Relaxed surfaces of Hf3ZrC2 (R-3m)

Miller indices refer to the conventional cell with roughly a = 6.5 Å, c = 16.0 Å. A slab's termination, or an adsorbate's site, needn't be the most stable one. Unless it was free, the lattice is the bulk crystal's, which may come from another functional.

A (0001) slab (8 C, 12 Hf and 4 Zr atoms), relaxed in RPBE with the first 12 atoms held:
24
Lattice="6.6319 0 0 -3.316 5.7434 0 0 0 24.394" pbc="T T F"
Zr 3.316 1.914 6.275
Hf 0 2.031 6.271
Hf -1.557 4.728 6.271
Hf 1.557 4.728 6.271
C 3.316 0.004 7.555
C 1.662 2.87 7.555
C 4.97 2.87 7.555
Zr 0 3.829 8.836
Hf 1.742 1.006 8.86
Hf 4.89 1.006 8.86
Hf 3.316 3.732 8.86
C 3.316 1.914 10.251
Zr 0 0 11.599
Hf 3.316 0.095 11.63
Hf 1.74 2.824 11.63
Hf 4.892 2.824 11.63
C 1.665 0.961 12.939
C 4.967 0.961 12.939
C 3.316 3.821 12.939
Hf 0 1.81 14.248
Zr 3.316 1.914 14.223
Hf -1.749 4.839 14.248
Hf 1.749 4.839 14.248
C 0 0 15.354

A (0001) slab (8 C, 12 Hf and 4 Zr atoms), relaxed in RPBE with the first 12 atoms held:
24
Lattice="6.6319 0 0 -3.316 5.7434 0 0 0 24.394" pbc="T T F"
C 0 0 6.516
Hf 0 1.814 7.62
Hf -1.745 4.836 7.62
Hf 1.745 4.836 7.62
Zr 3.316 1.914 7.658
C 1.658 0.957 8.946
C 4.974 0.957 8.946
C 3.316 3.829 8.946
Zr 0 0 10.228
Hf 3.316 0.097 10.251
Hf 1.742 2.823 10.251
Hf 4.89 2.823 10.251
C 3.316 1.914 11.624
Hf 1.737 1.003 13.019
Hf 4.895 1.003 13.019
Hf 3.316 3.737 13.019
Zr 0 3.829 13.033
C 3.316 0.004 14.321
C 1.661 2.87 14.321
C 4.971 2.87 14.321
Zr 3.316 1.914 15.6
Hf 0 2.032 15.606
Hf -1.556 4.727 15.606
Hf 1.556 4.727 15.606

A (0001) slab with H added as an adsorbate (8 C, 1 H, 12 Hf and 4 Zr atoms), relaxed in RPBE with the first 12 atoms held:
25
Lattice="6.6319 0 0 -3.316 5.7434 0 0 0 24.394" pbc="T T F"
C 0 0 6.516
Hf 0 1.814 7.62
Hf -1.745 4.836 7.62
Hf 1.745 4.836 7.62
Zr 3.316 1.914 7.658
C 1.658 0.957 8.946
C 4.974 0.957 8.946
C 3.316 3.829 8.946
Zr 0 0 10.228
Hf 3.316 0.097 10.251
Hf 1.742 2.823 10.251
Hf 4.89 2.823 10.251
C 3.315 1.915 11.624
Hf 1.744 1.003 13.025
Hf 4.902 0.999 13.003
Hf 3.32 3.732 13.025
Zr 0.013 3.821 13.033
C 3.327 0.001 14.316
C 1.666 2.867 14.333
C 4.979 2.862 14.316
Zr 3.341 1.9 15.596
Hf -0.011 2.009 15.602
Hf -1.534 4.715 15.586
Hf 1.571 4.749 15.602
H 5.039 0.92 16.583

A (0001) slab with H added as an adsorbate (8 C, 1 H, 12 Hf and 4 Zr atoms), relaxed in RPBE with the first 12 atoms held:
25
Lattice="6.6319 0 0 -3.316 5.7434 0 0 0 24.394" pbc="T T F"
Zr 3.316 1.914 6.275
Hf 0 2.031 6.271
Hf -1.557 4.728 6.271
Hf 1.557 4.728 6.271
C 3.316 0.004 7.555
C 1.662 2.87 7.555
C 4.97 2.87 7.555
Zr 0 3.829 8.836
Hf 1.742 1.006 8.86
Hf 4.89 1.006 8.86
Hf 3.316 3.732 8.86
C 3.316 1.914 10.251
Zr 6.616 0.009 11.611
Hf 3.3 0.101 11.648
Hf 1.727 2.832 11.597
Hf 4.878 2.835 11.648
C 1.643 0.992 12.942
C 4.955 0.968 12.948
C 3.278 3.824 12.942
Zr 3.268 1.942 14.212
Hf -1.772 4.852 14.224
Hf 0 1.817 14.267
Hf 1.742 4.835 14.267
H 1.575 2.92 15.175
C 6.627 0.003 15.348

A (0001) slab with H added as an adsorbate (8 C, 1 H, 12 Hf and 4 Zr atoms), relaxed in RPBE with the first 12 atoms held:
25
Lattice="6.6319 0 0 -3.316 5.7434 0 0 0 24.394" pbc="T T F"
Zr 3.316 1.914 6.275
Hf 0 2.031 6.271
Hf -1.557 4.728 6.271
Hf 1.557 4.728 6.271
C 3.316 0.004 7.555
C 1.662 2.87 7.555
C 4.97 2.87 7.555
Zr 0 3.829 8.836
Hf 1.742 1.006 8.86
Hf 4.89 1.006 8.86
Hf 3.316 3.732 8.86
C 3.316 1.914 10.251
Zr 0 0 11.628
Hf 3.316 0.092 11.638
Hf 1.738 2.826 11.638
Hf 4.894 2.826 11.638
C 1.661 0.959 12.946
C 4.971 0.959 12.946
C 3.316 3.826 12.946
Hf 0 1.827 14.224
Zr 3.316 1.915 14.215
Hf -1.734 4.83 14.224
Hf 1.734 4.83 14.225
C 0 0 15.473
H 0.001 0.001 16.58
